Relaxed point defects in Ba3ZrPtS6 (Cc)

Each is one defect in a periodic cell, named by the atoms that it adds and removes. Nearby atoms may have rearranged, and its site needn't be the most stable one. Unless it was free, the lattice is the bulk crystal's, which may come from another functional.

K in place of one Ba atom (Ba17KPt6S36Zr6, charge -1), relaxed in r2SCAN:
66
Lattice="0 12.1401 0 6.747 6.07 -8.3683 -10.4822 0 -8.3974" pbc="T T T"
Pt -3.408 15.677 -15.381
K -4.083 7.657 -14.662
S -1.063 8.182 -14.357
Ba -1.98 11.332 -13.552
S -2.719 17.075 -13.571
S -4.833 10.158 -12.765
S 0.924 16.193 -12.781
Zr -7.206 9.079 -12.408
Zr -1.509 15.146 -12.42
S -3.549 13.777 -12.075
S 0.05 13.169 -11.765
S -5.719 7.12 -11.698
Ba -0.81 6.84 -11.55
Ba -6.49 12.878 -11.518
Pt -3.929 8.593 -11.185
Pt 1.831 14.644 -11.193
S -7.695 3.818 -10.819
S -1.984 9.892 -10.773
Ba -4.553 4.464 -10.476
Ba 1.186 10.546 -10.437
S -1.53 3.977 -10.149
S 4.206 10.035 -10.139
S -7.305 10.06 -10.14
S -8.942 1.122 -9.458
Ba -8.179 6.856 -9.362
S -3.23 7.191 -9.38
S 2.536 13.261 -9.379
Ba 3.308 6.853 -9.3
Ba -2.483 12.916 -9.338
S -5.322 2.02 -8.602
S 0.413 8.076 -8.584
S 6.179 14.141 -8.588
Zr -7.804 3.058 -8.233
Zr -2.016 9.14 -8.222
Zr 3.783 15.207 -8.191
S -9.782 4.489 -7.953
S 1.701 4.411 -7.874
S -4.079 10.486 -7.879
S -6.182 5.008 -7.595
S -0.474 11.11 -7.565
S 5.314 17.163 -7.562
Ba -1.249 5.324 -7.326
Ba 4.498 11.328 -7.287
Ba -7.049 11.417 -7.326
Pt -4.4 3.555 -7.016
Pt 1.303 9.628 -6.986
S -2.469 2.244 -6.586
S -8.213 8.31 -6.595
S 3.237 8.34 -6.56
Ba -5.056 7.655 -6.285
Ba 0.711 13.74 -6.285
S -2.039 8.173 -5.955
S 3.727 14.202 -5.951
S -3.71 4.952 -5.201
Ba 2.795 5.337 -5.157
S 2.004 11.018 -5.177
Ba -2.986 11.376 -5.147
S -0.082 4.081 -4.419
Zr -2.503 3.005 -4.038
S -4.56 1.656 -3.671
S 1.184 7.741 -3.68
S -0.945 13.193 -3.393
Ba -1.746 6.813 -3.121
Pt 0.847 2.527 -2.848
S -2.983 9.877 -2.398
Ba 0.174 10.543 -2.087

K in place of one Ba atom (Ba17KPt6S36Zr6, charge +1), relaxed in r2SCAN:
66
Lattice="0 12.1401 0 6.747 6.07 -8.3683 -10.4822 0 -8.3974" pbc="T T T"
Pt -3.378 15.734 -15.33
Ba -4.077 7.731 -14.688
S -1.084 8.326 -14.339
S -2.699 5.031 -13.576
Ba -1.992 11.45 -13.575
S -4.839 10.187 -12.812
S 1.075 16.122 -12.645
S 1.542 18.144 -12.49
Zr -1.63 15.193 -12.403
S -3.59 13.818 -12.057
S -5.686 7.164 -11.782
S 0.079 13.319 -11.778
K -1.16 6.973 -11.497
Ba -6.517 12.893 -11.48
Pt -3.996 8.691 -11.156
Pt 1.941 14.655 -11.091
S -7.737 3.849 -10.827
S -2.096 10.065 -10.766
Ba -4.596 4.516 -10.458
Ba 1.09 10.683 -10.49
S 3.994 9.808 -10.203
S -1.581 3.966 -10.138
S -7.236 10.088 -10.138
S -9 1.201 -9.415
Ba 3.09 6.715 -9.449
Ba -8.136 6.917 -9.34
S -3.391 7.248 -9.325
Ba -2.523 12.967 -9.274
S 2.62 13.213 -9.307
S 0.411 8.154 -8.72
S -5.353 2.03 -8.604
S 6.234 14.133 -8.499
Zr -2.07 9.149 -8.368
Zr -7.769 3.14 -8.233
Zr 3.868 15.192 -8.129
S -9.822 4.503 -7.968
S 1.711 4.343 -7.839
S -4.032 10.51 -7.757
S -0.427 11.117 -7.659
S -6.153 5.05 -7.595
S 5.303 17.201 -7.506
Ba -1.225 5.382 -7.439
Ba 4.44 11.326 -7.337
Pt 1.319 9.634 -7.062
Ba -6.862 11.56 -7.144
Pt -4.436 3.519 -6.97
S 3.236 8.309 -6.626
S -8.14 8.433 -6.564
S -2.625 2.116 -6.373
Ba 0.759 13.721 -6.38
Ba -4.979 7.634 -6.295
S -1.96 8.085 -6.039
S 3.741 14.217 -5.895
Ba 2.869 5.392 -5.179
S 1.982 11.017 -5.214
Ba -2.501 11.088 -5.195
S -3.735 4.824 -5.118
S 0.033 4.218 -4.405
Zr -2.084 3.13 -4.082
Zr 3.235 9.12 -4.019
S 1.189 7.768 -3.65
S -0.942 13.162 -3.367
Ba -1.739 6.871 -3.13
Pt 0.79 2.581 -2.815
S -2.862 9.842 -2.323
Ba 0.246 10.555 -1.94

K in place of one Ba atom (Ba17KPt6S36Zr6, charge +3), loosely relaxed in r2SCAN:
66
Lattice="0 12.1401 0 6.747 6.07 -8.3683 -10.4822 0 -8.3974" pbc="T T T"
S -3.069 10.4 -16.199
Pt -3.391 15.698 -15.326
S -1.456 14.434 -14.874
Ba -4.051 7.647 -14.562
S -0.962 8.321 -14.256
Ba -2.031 11.511 -13.499
S -2.685 17.104 -13.533
S -4.807 10.122 -12.755
S 0.986 16.276 -12.648
Zr -1.43 15.206 -12.292
S -3.525 13.855 -12
S 0.097 13.226 -11.756
S -5.665 7.141 -11.736
Ba -6.43 12.785 -11.535
K -0.892 6.769 -11.366
Pt -3.915 8.611 -11.131
Pt 1.862 14.682 -11.125
S -7.744 3.865 -10.858
S -2.011 9.974 -10.762
S 3.802 15.961 -10.683
Ba -4.522 4.482 -10.557
Ba 1.078 10.669 -10.365
S 4.014 9.86 -10.218
S -7.263 10.016 -10.139
S -1.572 3.858 -9.955
S -8.996 1.091 -9.426
Ba 3.221 6.781 -9.31
Ba -8.129 6.942 -9.314
S -3.299 7.155 -9.32
Ba -2.511 12.896 -9.26
S 2.58 13.267 -9.317
S -5.413 1.984 -8.599
S 0.452 8.134 -8.648
Zr -7.836 3.113 -8.503
S 6.225 14.106 -8.517
Zr -2.095 9.119 -8.345
Zr 3.872 15.204 -8.122
S 1.753 4.384 -7.839
S -4.091 10.46 -7.836
S -6.19 4.946 -7.556
S -0.464 11.054 -7.527
S 5.347 17.205 -7.547
Ba -1.07 5.509 -7.397
Ba 4.44 11.338 -7.327
Ba -6.992 11.358 -7.27
Pt 1.347 9.624 -6.996
Pt -4.563 3.34 -6.801
S 3.307 8.326 -6.607
Ba 0.774 13.704 -6.422
S -2.707 1.967 -6.246
Ba -5.049 7.65 -6.244
S -2.018 8.124 -5.982
S 3.745 14.227 -5.882
S -5.748 1.878 -5.443
S -3.623 4.852 -5.253
Ba 2.93 5.384 -5.206
S 2.017 11.025 -5.172
Ba -2.792 11.079 -5.161
S 0.091 4.168 -4.398
Zr -2.035 3.137 -4.049
Zr 3.226 9.076 -4.029
S 1.207 7.687 -3.673
S -0.945 13.153 -3.362
Ba -1.775 6.907 -3.101
Pt 0.793 2.546 -2.775
Ba 0.219 10.487 -2.045

K in place of one Ba atom (Ba17KPt6S36Zr6, atomic moments summing to 0.7 μB), relaxed in r2SCAN:
66
Lattice="0 12.1401 0 6.747 6.07 -8.3683 -10.4822 0 -8.3974" pbc="T T T"
Pt -3.398 15.686 -15.387
K -4.086 7.654 -14.669
S -1.06 8.166 -14.369
S -2.726 17.067 -13.576
Ba -1.978 11.338 -13.544
S 0.936 16.191 -12.774
S -4.827 10.139 -12.743
Zr -7.241 9.085 -12.415
Zr -1.489 15.146 -12.411
S -3.542 13.788 -12.075
S 0.058 13.172 -11.754
S -5.726 7.137 -11.685
Ba -0.794 6.835 -11.551
Ba -6.48 12.878 -11.521
Pt -3.922 8.586 -11.182
Pt 1.836 14.642 -11.187
S -7.688 3.809 -10.823
S -1.971 9.878 -10.774
Ba -4.555 4.471 -10.484
Ba 1.189 10.543 -10.433
S -1.534 3.99 -10.152
S -7.304 10.08 -10.151
S 4.209 10.039 -10.144
S -8.942 1.121 -9.463
Ba -8.172 6.857 -9.357
S -3.227 7.189 -9.385
S 2.533 13.261 -9.372
Ba 3.313 6.857 -9.301
Ba -2.482 12.909 -9.34
S -5.312 2.024 -8.59
S 0.423 8.073 -8.576
S 6.192 14.144 -8.572
Zr -7.804 3.062 -8.244
Zr -2.006 9.136 -8.216
Zr 3.785 15.208 -8.194
S 1.711 4.408 -7.867
S -9.777 4.489 -7.947
S -4.07 10.479 -7.886
S -6.18 4.999 -7.586
S -0.466 11.103 -7.563
S 5.316 17.161 -7.563
Ba -1.236 5.329 -7.328
Ba 4.498 11.327 -7.293
Ba -7.028 11.413 -7.328
Pt -4.389 3.559 -7.017
Pt 1.309 9.628 -6.981
S -2.46 2.251 -6.59
S -8.208 8.318 -6.595
S 3.243 8.344 -6.556
Ba -5.057 7.658 -6.288
Ba 0.71 13.741 -6.296
S -2.04 8.162 -5.952
S 3.733 14.202 -5.957
S -3.713 4.955 -5.205
Ba 2.8 5.343 -5.153
S 2.001 11.028 -5.179
Ba -2.976 11.371 -5.153
S -0.072 4.075 -4.401
Zr -2.512 3.004 -4.042
S -4.558 1.652 -3.681
S 1.175 7.741 -3.668
S -0.942 13.198 -3.394
Ba -1.754 6.805 -3.117
Pt 0.855 2.521 -2.847
S -2.975 9.867 -2.4
Ba 0.17 10.549 -2.091

K in place of one Ba atom (Ba17KPt6S36Zr6, charge +2, atomic moments summing to 0.7 μB), loosely relaxed in r2SCAN:
66
Lattice="0 12.1401 0 6.747 6.07 -8.3683 -10.4822 0 -8.3974" pbc="T T T"
Pt -3.443 15.634 -15.361
Ba -3.99 7.668 -14.592
S -0.984 8.12 -14.347
S -2.768 17.022 -13.56
Ba -1.878 11.291 -13.515
S 0.89 16.158 -12.762
S -4.726 10.131 -12.694
Zr -1.539 15.058 -12.425
Zr -7.12 9.087 -12.34
S -3.571 13.695 -12.141
S 2.246 7.734 -11.827
S -5.669 7.097 -11.717
S 0.073 13.157 -11.731
Ba -6.558 12.943 -11.547
Ba -0.612 6.651 -11.423
Pt -3.853 8.531 -11.146
Pt 1.825 14.658 -11.134
S -7.769 3.861 -10.862
S -1.871 9.768 -10.748
Ba -4.599 4.386 -10.564
S 3.693 15.998 -10.587
Ba 1.299 10.571 -10.461
S 4.355 10.209 -10.216
S -7.271 10.097 -10.118
S -1.584 15.953 -10.129
S -9.053 1.193 -9.495
Ba -8.118 6.781 -9.393
S -3.184 7.068 -9.403
Ba -2.502 12.853 -9.369
K 3.948 7.119 -9.341
S 2.499 13.384 -9.256
S -5.362 14.065 -8.676
S 6.285 13.997 -8.543
S 1.147 6.177 -8.324
S 0.541 8.104 -8.323
Zr -2.228 9.124 -8.281
Zr -7.739 3.024 -8.249
Zr 4.17 15.091 -8.228
S -9.769 4.38 -7.855
S -4.153 10.461 -7.856
S -6.205 4.99 -7.638
S -0.448 10.908 -7.595
S 5.297 17.172 -7.497
Ba -1.667 5.118 -7.303
Ba -7.075 11.38 -7.31
Ba 4.567 11.359 -7.296
Pt -4.543 3.434 -7.015
Pt 1.453 9.595 -6.909
S -2.627 2.113 -6.555
S -8.225 8.292 -6.619
S 3.408 8.39 -6.507
Ba 0.61 13.58 -6.36
Ba -5.101 7.595 -6.21
S -2.044 8.085 -6.046
S 3.509 14.416 -5.993
Ba 2.664 5.419 -5.264
S -3.9 4.812 -5.155
S 2.095 11.045 -5.169
Ba -3.075 11.36 -5.045
S -0.073 4.043 -4.649
Zr -2.491 2.955 -4.012
S 1.218 7.805 -3.664
S -0.88 13.149 -3.559
Ba -1.739 6.842 -3.231
Pt 0.808 2.559 -2.958
Ba 0.23 10.584 -2.136
